Relaxed point defects in Mn3Fe3Ga2 (Pmmm)

Each is one defect in a periodic cell, named by the atoms that it adds and removes. Nearby atoms may have rearranged, and its site needn't be the most stable one. Unless it was free, the lattice is the bulk crystal's, which may come from another functional.

One Mn vacancy (Fe36Ga24Mn35, net moment 3.9 μB), relaxed in r2SCAN:
95
Lattice="-7.246 -7.3585 0 0 -3.6792 -15.6772 3.623 -3.6792 15.6772" pbc="T T T"
Fe -5.426 -9.193 -15.619
Fe -1.802 -5.519 -15.65
Fe -5.476 -9.2 -11.799
Fe -3.633 -7.37 -11.768
Fe -1.801 -5.535 -11.754
Fe 0.002 -3.695 -11.797
Ga -5.445 -11.03 -9.851
Mn -3.623 -9.197 -9.824
Ga -1.813 -7.357 -9.843
Mn 0.007 -5.532 -9.822
Mn -3.627 -7.357 -7.864
Mn 0.001 -3.679 -7.864
Fe -5.439 -9.197 -7.826
Fe -1.812 -9.198 -7.82
Fe -1.81 -5.519 -7.824
Fe 1.813 -5.519 -7.824
Ga -5.435 -11.038 -5.886
Ga -5.437 -7.357 -5.888
Ga -1.812 -7.36 -5.889
Ga -1.809 -3.68 -5.89
Mn -3.627 -9.198 -5.839
Mn -3.626 -5.518 -5.838
Mn 0.003 -5.52 -5.839
Mn 0.001 -1.839 -5.836
Fe -3.625 -11.039 -3.909
Fe -5.435 -9.198 -3.901
Fe -1.815 -9.199 -3.903
Fe -3.626 -7.358 -3.92
Fe 0.002 -7.361 -3.92
Fe -1.811 -5.519 -3.909
Fe 1.814 -5.521 -3.895
Fe 0.003 -3.68 -3.919
Ga -5.43 -11.045 -1.98
Ga -1.817 -11.038 -1.979
Mn -3.629 -9.196 -1.972
Mn 0 -9.198 -1.973
Ga -5.439 -7.351 -1.98
Ga -1.813 -7.36 -1.988
Ga 1.818 -7.357 -1.979
Mn -3.619 -5.516 -1.984
Mn -0.004 -5.522 -1.984
Ga -1.81 -3.678 -1.988
Mn 0.006 -1.843 -1.971
Mn -3.622 -12.877 -1.946
Mn -3.62 -14.702 0.024
Mn -3.625 -11.053 0.024
Fe -5.435 -9.198 0.031
Fe -1.821 -9.197 0.028
Mn 0.008 -7.353 -0.014
Mn -3.634 -7.344 -0.016
Fe -1.812 -5.519 0.033
Mn 0.011 -3.694 -0.016
Fe 1.803 -5.523 0.058
Ga -1.848 -11.069 1.949
Ga -1.813 -7.358 1.95
Ga -5.472 -7.323 1.945
Ga 1.848 -7.328 1.949
Ga 1.848 -3.716 1.945
Mn -3.63 -9.185 2.002
Mn -0.001 -9.198 2.013
Mn -3.635 -5.517 2.005
Mn 0.011 -5.522 2.004
Ga -1.811 -3.681 1.95
Mn 0.006 -1.854 2.002
Fe -3.626 -11.024 3.88
Fe -5.435 -9.199 3.925
Fe -1.822 -9.182 3.923
Fe -3.638 -7.342 3.912
Fe 0.01 -7.348 3.909
Fe -1.811 -5.519 3.93
Fe 1.852 -5.519 3.878
Fe 0.014 -3.695 3.911
Mn -3.623 -12.878 5.819
Ga -1.821 -11.037 5.823
Mn 0 -9.198 5.841
Ga -1.809 -7.359 5.834
Ga 1.821 -7.359 5.823
Ga 1.823 -3.687 5.826
Mn -3.628 -9.185 5.854
Mn 0.002 -5.519 5.854
Mn -3.623 -11.038 7.813
Mn -3.627 -7.356 7.816
Mn 0.003 -7.359 7.813
Mn 0.004 -3.682 7.816
Fe -1.814 -9.197 7.852
Fe 1.817 -5.52 7.852
Mn -3.624 -9.198 9.842
Ga -1.814 -7.358 9.791
Mn 0.002 -5.52 9.837
Ga 1.814 -3.681 9.791
Fe -3.622 -11.036 11.769
Fe -1.814 -9.196 11.782
Fe -0.001 -7.356 11.758
Fe 1.815 -5.518 11.776
Mn -0.009 -7.364 15.663

One Fe vacancy (Fe35Ga24Mn36, net moment 2.6 μB), relaxed in r2SCAN:
95
Lattice="-7.246 -7.3585 0 0 -3.6792 -15.6772 3.623 -3.6792 15.6772" pbc="T T T"
Fe -1.811 -5.518 -15.654
Fe -3.613 -7.34 -11.756
Fe -1.812 -5.519 -11.76
Fe -0.011 -3.698 -11.756
Fe -5.434 -9.198 -11.728
Ga -5.434 -11.038 -9.836
Mn -3.624 -9.196 -9.828
Ga -1.81 -7.358 -9.838
Mn 0 -5.519 -9.822
Mn -3.625 -7.36 -7.861
Mn -0.002 -3.68 -7.861
Fe -5.436 -9.199 -7.821
Fe -1.811 -9.196 -7.822
Fe -1.814 -5.52 -7.823
Fe 1.813 -5.518 -7.822
Ga -5.435 -11.041 -5.893
Ga -5.437 -7.361 -5.888
Ga -1.811 -7.356 -5.894
Ga -1.814 -3.682 -5.891
Mn -3.623 -9.198 -5.84
Mn -3.627 -5.52 -5.838
Mn -0.001 -5.519 -5.842
Mn -0.005 -1.844 -5.839
Fe -3.624 -11.032 -3.93
Fe -5.441 -9.222 -3.916
Fe -1.805 -9.174 -3.916
Fe -3.622 -7.364 -3.93
Fe 0.007 -7.343 -3.918
Fe -1.824 -5.524 -3.905
Fe 1.824 -5.514 -3.905
Fe -0.008 -3.694 -3.918
Mn -3.568 -12.876 -1.974
Ga -5.418 -11.053 -1.983
Ga -1.806 -10.995 -2.034
Mn -3.623 -9.198 -1.993
Mn 0.005 -9.17 -1.983
Ga -5.439 -7.4 -2.034
Ga -1.828 -7.343 -1.983
Ga 1.834 -7.344 -1.981
Mn -3.677 -5.52 -1.974
Mn 0 -5.519 -1.976
Ga -1.833 -3.692 -1.981
Mn -0.004 -1.867 -1.983
Mn -3.544 -11.087 -0.029
Mn -0.081 -11.073 -0.027
Fe -5.413 -9.228 0.008
Fe -1.833 -9.167 0.008
Mn -7.165 -7.322 -0.027
Mn -3.702 -7.309 -0.029
Mn -0.002 -7.347 -0.019
Fe -1.83 -5.514 0.033
Fe 1.83 -5.523 0.033
Mn 0.002 -3.69 -0.019
Ga -1.823 -7.351 1.938
Ga 1.818 -7.358 1.938
Ga -1.819 -3.68 1.938
Ga 1.823 -3.687 1.939
Mn -3.603 -12.884 2.037
Ga -1.816 -11.016 1.999
Mn -3.623 -9.199 2.003
Mn -0.009 -9.194 1.994
Ga -5.429 -7.382 2
Mn -3.642 -5.513 2.036
Mn -0.001 -5.519 2.011
Mn 0.008 -1.844 1.994
Fe -3.631 -11.026 3.925
Fe -5.431 -9.214 3.94
Fe -1.814 -9.183 3.94
Fe -3.613 -7.37 3.925
Fe 0 -7.367 3.913
Fe -1.811 -5.518 3.932
Fe 1.812 -5.52 3.932
Fe 0 -3.671 3.913
Mn -3.622 -12.88 5.849
Ga -1.812 -11.036 5.841
Ga -1.81 -7.355 5.844
Ga 1.81 -7.359 5.839
Ga 1.811 -3.681 5.843
Mn -3.622 -9.198 5.861
Mn 0.001 -9.198 5.856
Mn 0.001 -5.518 5.85
Mn -3.622 -11.038 7.818
Mn -3.621 -7.356 7.818
Mn 0 -7.357 7.816
Mn 0.001 -3.678 7.815
Fe -1.811 -9.197 7.858
Fe 1.812 -5.518 7.854
Mn -3.62 -9.197 9.84
Ga -1.808 -7.355 9.789
Mn 0.005 -5.514 9.837
Ga 1.813 -3.677 9.787
Fe -3.631 -11.046 11.75
Fe -1.811 -9.197 11.779
Fe 0.009 -7.349 11.75
Fe 1.812 -5.518 11.776

One Ga vacancy (Fe36Ga23Mn36, net moment 0.8 μB), relaxed in r2SCAN:
95
Lattice="-7.246 -7.3585 0 0 -3.6792 -15.6772 3.623 -3.6792 15.6772" pbc="T T T"
Fe -5.433 -9.198 -15.655
Fe -1.813 -5.518 -15.649
Fe -5.44 -9.173 -11.777
Fe 0.018 -3.688 -11.783
Fe -3.633 -7.345 -11.741
Fe -1.786 -5.531 -11.722
Mn -3.788 -9.293 -9.791
Ga -1.811 -7.358 -9.829
Mn 0.167 -5.421 -9.791
Mn -3.642 -7.341 -7.868
Mn -3.661 -11.03 -7.823
Fe -5.439 -9.171 -7.755
Fe -1.83 -9.202 -7.825
Fe -1.793 -5.514 -7.825
Fe 1.816 -5.545 -7.755
Mn 0.038 -3.687 -7.823
Ga -5.435 -11.038 -5.873
Ga -1.811 -7.358 -5.897
Ga -5.435 -7.343 -5.868
Ga -1.808 -3.681 -5.879
Mn -3.622 -9.182 -5.825
Mn -3.621 -5.513 -5.837
Mn -0.002 -5.535 -5.824
Mn 0.001 -1.835 -5.814
Fe -3.622 -11.038 -3.916
Fe -5.43 -9.196 -3.897
Fe -1.809 -9.198 -3.9
Fe -3.616 -7.351 -3.913
Fe -0.007 -7.365 -3.912
Fe -1.814 -5.518 -3.899
Fe 1.808 -5.522 -3.896
Fe -0.001 -3.679 -3.915
Mn -3.623 -12.878 -1.975
Ga -5.436 -11.037 -1.988
Ga -1.811 -11.038 -1.99
Mn -3.621 -9.198 -1.977
Mn 0 -9.2 -1.969
Ga -5.432 -7.358 -1.989
Ga -1.811 -7.359 -1.987
Ga 1.809 -7.358 -1.987
Mn -3.619 -5.517 -1.969
Mn -0.001 -5.519 -1.975
Ga -1.81 -3.678 -1.989
Mn 0 -1.839 -1.973
Mn -3.623 -11.038 -0.019
Fe -5.435 -9.198 0.025
Fe -1.81 -9.197 0.026
Mn -3.621 -7.358 -0.011
Mn -0.001 -7.358 -0.007
Fe -1.81 -5.517 0.03
Fe 1.809 -5.52 0.027
Mn -0.003 -3.682 -0.01
Ga -1.812 -11.029 1.948
Ga -5.434 -7.358 1.947
Ga 1.813 -3.689 1.949
Mn -3.623 -12.875 1.997
Mn -3.622 -9.201 1.997
Mn 0 -9.194 2.017
Ga -1.815 -7.356 1.961
Ga 1.814 -7.361 1.961
Mn -3.622 -5.51 2.003
Mn -0.002 -5.522 2.017
Ga -1.812 -3.679 1.967
Mn -0.001 -1.848 2.003
Fe -3.623 -11.038 3.922
Fe -5.428 -9.223 3.899
Fe -1.843 -9.199 3.949
Fe 0 -7.359 3.935
Fe -3.641 -7.349 3.896
Fe 1.843 -5.517 3.949
Fe 0.01 -3.691 3.935
Fe -1.837 -5.506 3.955
Ga -1.855 -10.989 5.848
Ga 1.86 -7.367 5.849
Ga -1.86 -7.35 5.849
Ga 1.854 -3.727 5.847
Mn -3.453 -13.011 5.888
Mn -0.003 -9.174 5.86
Mn -3.792 -9.065 5.888
Mn 0.003 -5.542 5.859
Mn -3.624 -11.038 7.833
Mn 0 -7.358 7.814
Mn 0.02 -3.696 7.809
Fe -1.835 -9.176 7.861
Fe 1.835 -5.541 7.86
Ga -1.816 -7.357 9.797
Mn -0.003 -5.525 9.84
Ga 1.812 -3.695 9.809
Mn -3.625 -9.204 9.863
Fe -3.623 -11.038 11.772
Fe -1.805 -9.198 11.781
Fe 0 -7.358 11.763
Fe 1.805 -5.52 11.782
Mn 0.003 -7.355 15.666
Mn 3.622 -3.68 15.665
